Relaxed crystal structures

Ta2CS2 (P-3m1), relaxed in r2SCAN+D3:
{"group": "P-3m1", "cell": {"a": 3.272, "c": 8.571}, "sites": [["Ta", "2d", "1/3", "2/3", 0.1377], ["C", "1a", 0, 0, 0], ["S", "2d", "1/3", "2/3", 0.6752]]}

Nb2CS2 (P-3m1), relaxed in r2SCAN+D3:
{"group": "P-3m1", "cell": {"a": 3.274, "c": 8.58}, "sites": [["Nb", "2d", "1/3", "2/3", 0.1388], ["C", "1a", 0, 0, 0], ["S", "2d", "1/3", "2/3", 0.6728]]}

Nb2CS2 (R-3m), relaxed in r2SCAN+D3:
{"group": "R-3m", "cell": {"a": 3.224, "c": 26.185}, "sites": [["Nb", "6c", 0, 0, 0.3807], ["C", "3a", 0, 0, 0], ["S", "6c", 0, 0, 0.11]]}

Nb2BS2 (R-3m), relaxed in r2SCAN+D3:
{"group": "R-3m", "cell": {"a": 3.322, "c": 24.975}, "sites": [["Nb", "6c", 0, 0, 0.3838], ["B", "3a", 0, 0, 0], ["S", "6c", 0, 0, 0.1137]]}

NbAs2S2 (P3m1), relaxed in r2SCAN+D3:
{"group": "P3m1", "cell": {"a": 3.439, "c": 10.011}, "sites": [["Nb", "1a", 0, 0, 0], ["S", "1b", "1/3", "2/3", 0.1507], ["S", "1b", "1/3", "2/3", 0.8477], ["As", "1c", "2/3", "1/3", 0.4271], ["As", "1a", 0, 0, 0.5655]]}

TaAs2S2 (P3m1), relaxed in r2SCAN+D3:
{"group": "P3m1", "cell": {"a": 3.417, "c": 10.192}, "sites": [["Ta", "1a", 0, 0, 0], ["S", "1b", "1/3", "2/3", 0.1484], ["S", "1b", "1/3", "2/3", 0.8506], ["As", "1c", "2/3", "1/3", 0.4288], ["As", "1a", 0, 0, 0.5663]]}

NbAs2S2 (P-3m1), relaxed in r2SCAN+D3:
{"group": "P-3m1", "cell": {"a": 3.451, "c": 10.246}, "sites": [["Nb", "1a", 0, 0, 0], ["S", "2d", "1/3", "2/3", 0.1462], ["As", "2d", "1/3", "2/3", 0.5681]]}

TaAs2S2 (R3m), relaxed in r2SCAN+D3:
{"group": "R3m", "cell": {"a": 3.398, "c": 31.595}, "sites": [["Ta", "3a", 0, 0, 0], ["S", "3a", 0, 0, 0.3819], ["S", "3a", 0, 0, 0.285], ["As", "3a", 0, 0, 0.1452], ["As", "3a", 0, 0, 0.524]]}

NbAs2S2 (R-3m), relaxed in r2SCAN+D3:
{"group": "R-3m", "cell": {"a": 3.465, "c": 30.279}, "sites": [["Nb", "3a", 0, 0, 0], ["S", "6c", 0, 0, 0.3826], ["As", "6c", 0, 0, 0.1895]]}

TiAs2S2 (R-3m), relaxed in PBE+D3:
{"group": "R-3m", "cell": {"a": 3.475, "c": 27.684}, "sites": [["Ti", "3a", 0, 0, 0], ["S", "6c", 0, 0, 0.3838], ["As", "6c", 0, 0, 0.192]]}

Ta2CS2 (R3m), relaxed in PBE:
{"group": "R3m", "cell": {"a": 3.277, "c": 29.57}, "sites": [["C", "3a", 0, 0, 0], ["Ta", "3a", 0, 0, 0.3787], ["Ta", "3a", 0, 0, 0.2879], ["S", "3a", 0, 0, 0.7655], ["S", "3a", 0, 0, 0.5678]]}

TaAs2S2 (R3m), relaxed in r2SCAN+D3:
{"group": "R3m", "cell": {"a": 3.415, "c": 30.541}, "sites": [["Ta", "3a", 0, 0, 0], ["S", "3a", 0, 0, 0.7163], ["S", "3a", 0, 0, 0.6169], ["As", "3a", 0, 0, 0.4769], ["As", "3a", 0, 0, 0.1896]]}

NbAs2S2 (R3m), relaxed in r2SCAN+D3:
{"group": "R3m", "cell": {"a": 3.435, "c": 29.965}, "sites": [["Nb", "3a", 0, 0, 0], ["S", "3a", 0, 0, 0.7171], ["S", "3a", 0, 0, 0.616], ["As", "3a", 0, 0, 0.4758], ["As", "3a", 0, 0, 0.1889]]}
